Relaxed structures from a DFT study of the C vacancy at the perfect 60° dislocation in C (Fd-3m)

They can include metastable forms and reference structures, such as a clean host or a free molecule. Learned potentials proposed many of the starting structures, and made any amorphous part.

The defect in the perfect supercell (C575, charge +2), relaxed in r2SCAN:
575
Lattice="13.0796 -12.3316 0 13.0796 12.3316 0 0 0 10.0687" pbc="T T T"
C 13.08 -10.789 0
C 14.535 -10.276 0
C 10.173 -8.735 0
C 14.533 -8.735 0
C 11.627 -8.222 0
C 15.987 -8.221 0
C 7.267 -6.68 0
C 11.627 -6.68 0
C 15.987 -6.68 0
C 8.72 -6.167 0
C 13.08 -6.166 0
C 17.442 -6.165 0
C 8.72 -4.625 0
C 13.08 -4.625 0
C 17.442 -4.624 0
C 5.815 -4.112 0
C 10.174 -4.112 0
C 14.533 -4.111 0
C 18.895 -4.104 0
C 5.814 -2.57 0
C 10.174 -2.57 0
C 14.532 -2.569 0
C 18.892 -2.568 0
C 23.237 -2.583 0
C 2.911 -2.055 0
C 7.268 -2.057 0
C 11.627 -2.057 0
C 15.985 -2.054 0
C 20.34 -2.059 0
C 2.908 -0.513 0
C 7.267 -0.515 0
C 11.627 -0.515 0
C 15.986 -0.513 0
C 20.347 -0.515 0
C 24.705 -0.511 0
C 0.005 0.001 0
C 4.362 -0.001 0
C 8.72 -0.004 0
C 13.08 -0.001 0
C 17.438 0.001 0
C 21.8 -0.002 0
C 4.36 1.541 0
C 8.72 1.539 0
C 13.08 1.541 0
C 17.439 1.542 0
C 21.8 1.541 0
C 10.174 2.047 0
C 5.815 2.051 0
C 14.533 2.055 0
C 18.893 2.055 0
C 23.253 2.055 0
C 5.811 3.597 0
C 10.174 3.593 0
C 14.534 3.596 0
C 18.893 3.597 0
C 7.268 4.087 0
C 11.628 4.108 0
C 15.987 4.11 0
C 20.347 4.11 0
C 7.276 5.671 0
C 11.627 5.652 0
C 15.987 5.652 0
C 8.719 6.014 -0.001
C 13.083 6.165 0
C 17.441 6.165 0
C 13.083 7.707 0
C 17.441 7.707 0
C 14.541 8.223 0
C 10.315 8.273 0.001
C 14.535 9.763 0
C 11.649 10.283 0
C 19.636 -4.626 1.244
C 21.081 -2.583 1.244
C 12.354 -10.276 1.259
C 12.353 -8.735 1.259
C 16.713 -8.735 1.258
C 9.447 -8.222 1.259
C 13.807 -8.221 1.258
C 9.447 -6.68 1.259
C 13.806 -6.68 1.258
C 18.168 -6.679 1.258
C 6.541 -6.167 1.259
C 10.9 -6.166 1.259
C 15.26 -6.166 1.258
C 6.541 -4.625 1.259
C 10.9 -4.625 1.259
C 15.26 -4.625 1.258
C 7.994 -4.112 1.259
C 12.353 -4.111 1.258
C 16.713 -4.109 1.258
C 3.635 -2.57 1.259
C 7.994 -2.57 1.259
C 12.353 -2.57 1.259
C 16.712 -2.569 1.258
C 5.088 -2.056 1.259
C 9.447 -2.057 1.259
C 13.806 -2.055 1.258
C 18.163 -2.053 1.259
C 22.529 -2.059 1.263
C 0.729 -0.512 1.259
C 5.087 -0.515 1.259
C 9.447 -0.515 1.259
C 13.806 -0.514 1.259
C 18.166 -0.513 1.258
C 22.526 -0.515 1.258
C 2.183 0.001 1.259
C 6.541 -0.003 1.259
C 10.9 -0.003 1.259
C 15.259 0 1.258
C 19.618 0 1.258
C 23.98 0 1.259
C 2.181 1.542 1.259
C 6.539 1.539 1.259
C 10.901 1.54 1.259
C 15.26 1.542 1.259
C 19.62 1.542 1.258
C 23.98 1.542 1.258
C 7.993 2.047 1.26
C 3.635 2.055 1.259
C 12.354 2.054 1.259
C 16.713 2.055 1.258
C 21.073 2.055 1.258
C 7.993 3.593 1.259
C 12.354 3.596 1.259
C 16.713 3.597 1.259
C 21.073 3.597 1.258
C 5.088 4.11 1.259
C 9.446 4.088 1.257
C 13.807 4.11 1.258
C 18.167 4.11 1.259
C 9.442 5.672 1.25
C 13.807 5.652 1.259
C 18.167 5.652 1.259
C 6.545 6.165 1.262
C 10.901 6.165 1.251
C 15.261 6.165 1.259
C 10.879 7.705 1.251
C 15.262 7.707 1.259
C 12.374 8.23 1.257
C 16.716 8.221 1.259
C 12.356 9.764 1.26
C 13.814 10.28 1.26
C 21.003 -4.059 1.376
C 13.08 -10.789 2.517
C 14.534 -10.276 2.517
C 10.174 -8.735 2.517
C 14.533 -8.735 2.517
C 11.627 -8.221 2.517
C 15.987 -8.221 2.517
C 7.267 -6.68 2.517
C 11.627 -6.68 2.517
C 15.986 -6.68 2.517
C 8.72 -6.167 2.517
C 13.08 -6.166 2.517
C 17.44 -6.166 2.517
C 8.72 -4.625 2.517
C 13.08 -4.625 2.517
C 17.438 -4.626 2.515
C 5.814 -4.112 2.517
C 10.174 -4.112 2.517
C 14.533 -4.111 2.517
C 18.884 -4.102 2.533
C 5.814 -2.57 2.517
C 10.174 -2.57 2.517
C 14.532 -2.569 2.517
C 18.891 -2.567 2.518
C 23.253 -2.568 2.517
C 2.91 -2.055 2.518
C 7.267 -2.057 2.517
C 11.627 -2.056 2.517
C 15.985 -2.054 2.517
C 20.335 -2.049 2.533
C 2.908 -0.514 2.518
C 7.267 -0.515 2.518
C 11.627 -0.515 2.517
C 15.985 -0.513 2.517
C 20.347 -0.511 2.515
C 24.707 -0.513 2.517
C 0.002 0.001 2.518
C 4.361 -0.001 2.517
C 8.72 -0.003 2.518
C 13.079 0 2.517
C 17.438 0.001 2.517
C 21.8 0 2.517
C 4.36 1.541 2.517
C 8.72 1.539 2.518
C 13.08 1.541 2.517
C 17.439 1.542 2.517
C 21.8 1.542 2.517
C 5.813 2.053 2.518
C 10.173 2.051 2.516
C 14.533 2.055 2.517
C 18.893 2.055 2.517
C 23.253 2.055 2.517
C 5.813 3.596 2.517
C 10.175 3.597 2.519
C 14.533 3.597 2.517
C 18.893 3.597 2.517
C 7.266 4.108 2.518
C 11.626 4.111 2.516
C 15.986 4.11 2.517
C 20.347 4.11 2.517
C 7.266 5.652 2.517
C 11.625 5.653 2.516
C 15.987 5.652 2.518
C 8.713 6.165 2.514
C 13.08 6.166 2.516
C 17.44 6.165 2.517
C 8.724 7.705 2.495
C 13.079 7.706 2.519
C 17.441 7.707 2.518
C 10.172 8.228 2.515
C 14.537 8.223 2.517
C 14.535 9.763 2.518
C 11.629 10.279 2.519
C 12.354 -10.276 3.776
C 12.354 -8.735 3.776
C 16.713 -8.735 3.776
C 9.447 -8.221 3.776
C 13.807 -8.221 3.776
C 9.447 -6.68 3.776
C 13.806 -6.68 3.776
C 18.165 -6.68 3.776
C 6.541 -6.167 3.776
C 10.9 -6.166 3.776
C 15.26 -6.166 3.776
C 6.541 -4.625 3.776
C 10.9 -4.625 3.776
C 15.259 -4.625 3.775
C 19.618 -4.624 3.776
C 7.994 -4.112 3.776
C 12.353 -4.111 3.776
C 16.711 -4.109 3.777
C 21.061 -4.102 3.789
C 3.634 -2.57 3.776
C 7.994 -2.57 3.776
C 12.353 -2.57 3.776
C 16.711 -2.569 3.776
C 21.073 -2.567 3.776
C 5.088 -2.056 3.776
C 9.447 -2.057 3.776
C 13.806 -2.055 3.776
C 18.161 -2.051 3.779
C 22.527 -2.052 3.777
C 0.728 -0.513 3.776
C 5.087 -0.515 3.776
C 9.447 -0.515 3.776
C 13.806 -0.514 3.776
C 18.165 -0.512 3.776
C 22.527 -0.513 3.776
C 2.181 0 3.776
C 6.54 -0.002 3.776
C 10.9 -0.001 3.776
C 15.258 0.001 3.776
C 19.617 0.001 3.777
C 23.98 0.001 3.776
C 2.181 1.542 3.776
C 6.54 1.54 3.776
C 10.9 1.541 3.776
C 15.259 1.542 3.776
C 19.62 1.543 3.775
C 23.98 1.542 3.776
C 3.634 2.055 3.776
C 7.993 2.053 3.776
C 12.353 2.055 3.776
C 16.712 2.056 3.776
C 21.073 2.055 3.776
C 7.993 3.595 3.776
C 12.353 3.597 3.776
C 16.713 3.597 3.776
C 21.073 3.597 3.776
C 5.086 4.109 3.776
C 9.445 4.111 3.775
C 13.806 4.111 3.776
C 18.166 4.11 3.776
C 9.446 5.653 3.773
C 13.806 5.652 3.776
C 18.167 5.652 3.776
C 6.538 6.164 3.777
C 10.898 6.167 3.774
C 15.26 6.166 3.776
C 10.899 7.707 3.774
C 15.26 7.706 3.776
C 12.353 8.223 3.776
C 16.714 8.221 3.776
C 12.354 9.763 3.776
C 13.808 10.277 3.776
C 13.08 -10.79 5.034
C 14.534 -10.276 5.034
C 10.174 -8.735 5.034
C 14.533 -8.735 5.034
C 11.627 -8.221 5.034
C 15.986 -8.222 5.034
C 7.267 -6.68 5.034
C 11.627 -6.68 5.034
C 15.986 -6.68 5.034
C 8.72 -6.167 5.034
C 13.08 -6.166 5.034
C 17.438 -6.167 5.034
C 8.721 -4.625 5.034
C 13.08 -4.625 5.034
C 17.437 -4.625 5.034
C 5.814 -4.111 5.034
C 10.174 -4.111 5.034
C 14.533 -4.11 5.034
C 18.886 -4.108 5.034
C 5.814 -2.57 5.034
C 10.174 -2.57 5.034
C 14.532 -2.569 5.034
C 18.891 -2.568 5.035
C 23.253 -2.568 5.035
C 2.908 -2.055 5.034
C 7.267 -2.057 5.034
C 11.626 -2.056 5.034
C 15.984 -2.054 5.034
C 20.342 -2.05 5.034
C 2.908 -0.514 5.034
C 7.267 -0.515 5.034
C 11.627 -0.514 5.034
C 15.985 -0.513 5.034
C 20.346 -0.511 5.034
C 24.707 -0.513 5.035
C 0.002 0.001 5.034
C 4.361 -0.001 5.034
C 8.72 -0.002 5.034
C 13.079 0 5.034
C 17.437 0.002 5.034
C 21.8 0.002 5.034
C 4.36 1.541 5.034
C 8.72 1.54 5.034
C 13.08 1.542 5.034
C 17.439 1.543 5.034
C 21.8 1.543 5.034
C 5.813 2.054 5.034
C 10.172 2.055 5.034
C 14.533 2.056 5.034
C 18.892 2.055 5.034
C 23.253 2.056 5.034
C 5.813 3.596 5.034
C 10.173 3.598 5.034
C 14.533 3.597 5.034
C 18.893 3.597 5.034
C 7.266 4.109 5.034
C 11.626 4.111 5.034
C 15.986 4.111 5.034
C 20.347 4.11 5.034
C 7.266 5.651 5.034
C 11.626 5.653 5.034
C 15.986 5.652 5.034
C 8.717 6.166 5.034
C 13.079 6.166 5.034
C 17.44 6.165 5.034
C 8.723 7.705 5.034
C 13.079 7.707 5.035
C 17.44 7.706 5.034
C 10.173 8.223 5.035
C 14.533 8.221 5.035
C 14.534 9.762 5.035
C 11.628 10.278 5.035
C 12.354 -10.276 6.293
C 12.354 -8.735 6.293
C 16.713 -8.735 6.293
C 9.447 -8.221 6.293
C 13.807 -8.221 6.293
C 9.447 -6.68 6.293
C 13.806 -6.68 6.293
C 18.165 -6.68 6.293
C 6.541 -6.167 6.293
C 10.9 -6.166 6.293
C 15.26 -6.166 6.293
C 6.541 -4.625 6.293
C 10.9 -4.625 6.293
C 15.258 -4.625 6.294
C 19.618 -4.624 6.292
C 7.994 -4.112 6.293
C 12.353 -4.111 6.293
C 16.711 -4.109 6.292
C 21.06 -4.102 6.28
C 3.635 -2.57 6.293
C 7.994 -2.57 6.293
C 12.353 -2.57 6.293
C 16.711 -2.569 6.293
C 21.072 -2.567 6.292
C 5.088 -2.056 6.293
C 9.447 -2.057 6.293
C 13.806 -2.055 6.293
C 18.161 -2.051 6.29
C 22.527 -2.052 6.292
C 0.728 -0.513 6.293
C 5.087 -0.515 6.293
C 9.447 -0.515 6.293
C 13.806 -0.514 6.293
C 18.165 -0.512 6.293
C 22.527 -0.513 6.293
C 2.182 0 6.293
C 6.54 -0.002 6.293
C 10.9 -0.001 6.293
C 15.258 0.001 6.293
C 19.617 0.001 6.292
C 23.981 0.001 6.293
C 2.181 1.542 6.293
C 6.54 1.54 6.293
C 10.9 1.541 6.292
C 15.259 1.542 6.293
C 19.62 1.543 6.294
C 23.98 1.542 6.293
C 3.634 2.055 6.293
C 7.993 2.053 6.292
C 12.353 2.055 6.293
C 16.712 2.056 6.293
C 21.073 2.055 6.293
C 7.993 3.595 6.293
C 12.353 3.597 6.293
C 16.713 3.597 6.293
C 21.073 3.597 6.293
C 5.086 4.109 6.293
C 9.445 4.111 6.293
C 13.806 4.111 6.293
C 18.166 4.11 6.293
C 9.446 5.653 6.295
C 13.806 5.652 6.293
C 18.167 5.652 6.293
C 6.538 6.164 6.292
C 10.898 6.167 6.295
C 15.26 6.166 6.293
C 10.899 7.707 6.295
C 15.26 7.706 6.292
C 12.352 8.223 6.293
C 16.714 8.221 6.293
C 12.354 9.763 6.293
C 13.808 10.277 6.293
C 18.883 -4.102 7.536
C 20.335 -2.049 7.536
C 10.175 3.597 7.549
C 7.265 4.107 7.55
C 13.079 7.706 7.55
C 13.08 -10.789 7.551
C 14.534 -10.276 7.551
C 10.174 -8.735 7.552
C 14.533 -8.735 7.552
C 11.627 -8.221 7.552
C 15.987 -8.221 7.551
C 7.267 -6.68 7.552
C 11.627 -6.68 7.552
C 15.986 -6.68 7.552
C 8.72 -6.167 7.552
C 13.08 -6.166 7.552
C 17.44 -6.166 7.551
C 8.72 -4.625 7.551
C 13.08 -4.625 7.552
C 17.437 -4.626 7.554
C 5.814 -4.112 7.551
C 10.174 -4.112 7.551
C 14.533 -4.11 7.552
C 5.814 -2.57 7.551
C 10.174 -2.57 7.551
C 14.532 -2.569 7.551
C 18.891 -2.567 7.551
C 23.253 -2.568 7.552
C 2.91 -2.055 7.551
C 7.267 -2.057 7.551
C 11.627 -2.056 7.551
C 15.985 -2.054 7.552
C 2.908 -0.514 7.551
C 7.267 -0.515 7.551
C 11.627 -0.515 7.551
C 15.985 -0.513 7.551
C 20.347 -0.511 7.554
C 24.707 -0.513 7.551
C 0.002 0.001 7.551
C 4.361 -0.001 7.551
C 8.72 -0.003 7.551
C 13.079 0 7.551
C 17.438 0.001 7.552
C 21.8 0 7.552
C 4.36 1.541 7.551
C 8.72 1.539 7.551
C 13.08 1.541 7.551
C 17.439 1.542 7.552
C 21.8 1.542 7.552
C 5.813 2.053 7.551
C 10.173 2.051 7.552
C 14.533 2.055 7.551
C 18.893 2.055 7.552
C 23.253 2.055 7.552
C 5.813 3.596 7.551
C 14.533 3.597 7.551
C 18.893 3.597 7.552
C 11.626 4.111 7.553
C 15.986 4.11 7.551
C 20.347 4.11 7.552
C 7.266 5.651 7.551
C 11.625 5.653 7.553
C 15.987 5.652 7.551
C 8.713 6.165 7.554
C 13.079 6.166 7.553
C 17.44 6.165 7.551
C 8.723 7.705 7.573
C 17.441 7.706 7.551
C 10.171 8.228 7.555
C 14.537 8.223 7.552
C 14.535 9.763 7.551
C 11.629 10.279 7.55
C 21.002 -4.06 8.691
C 12.354 -10.277 8.81
C 12.353 -8.735 8.81
C 16.713 -8.735 8.81
C 9.447 -8.222 8.81
C 13.807 -8.221 8.81
C 9.447 -6.68 8.81
C 13.806 -6.68 8.81
C 18.168 -6.679 8.811
C 6.541 -6.167 8.81
C 10.9 -6.166 8.81
C 15.26 -6.166 8.81
C 6.541 -4.625 8.81
C 10.9 -4.625 8.81
C 15.26 -4.625 8.811
C 19.635 -4.627 8.825
C 7.994 -4.112 8.81
C 12.353 -4.111 8.81
C 16.713 -4.109 8.811
C 3.635 -2.57 8.81
C 7.994 -2.57 8.81
C 12.353 -2.57 8.81
C 16.712 -2.569 8.81
C 21.08 -2.584 8.825
C 5.088 -2.056 8.81
C 9.447 -2.057 8.81
C 13.806 -2.055 8.81
C 18.163 -2.053 8.81
C 22.529 -2.06 8.806
C 0.729 -0.512 8.81
C 5.087 -0.515 8.81
C 9.447 -0.515 8.81
C 13.806 -0.514 8.81
C 18.165 -0.513 8.81
C 22.526 -0.516 8.811
C 2.183 0.001 8.81
C 6.541 -0.003 8.81
C 10.9 -0.003 8.81
C 15.259 0 8.81
C 19.619 0 8.811
C 23.98 -0.001 8.81
C 2.181 1.542 8.81
C 6.539 1.539 8.81
C 10.901 1.54 8.809
C 15.26 1.542 8.81
C 19.62 1.542 8.811
C 23.98 1.542 8.81
C 7.993 2.047 8.809
C 3.635 2.055 8.81
C 12.354 2.054 8.81
C 16.713 2.055 8.81
C 21.073 2.055 8.81
C 7.993 3.593 8.809
C 12.354 3.596 8.81
C 16.713 3.597 8.81
C 21.073 3.597 8.81
C 5.088 4.11 8.809
C 9.445 4.088 8.812
C 13.807 4.11 8.81
C 18.167 4.11 8.81
C 9.442 5.671 8.818
C 13.807 5.652 8.81
C 18.167 5.652 8.81
C 6.545 6.164 8.806
C 10.9 6.165 8.817
C 15.261 6.165 8.81
C 10.879 7.705 8.818
C 15.262 7.707 8.809
C 12.374 8.23 8.812
C 16.716 8.221 8.81
C 12.356 9.764 8.809
C 13.814 10.28 8.809
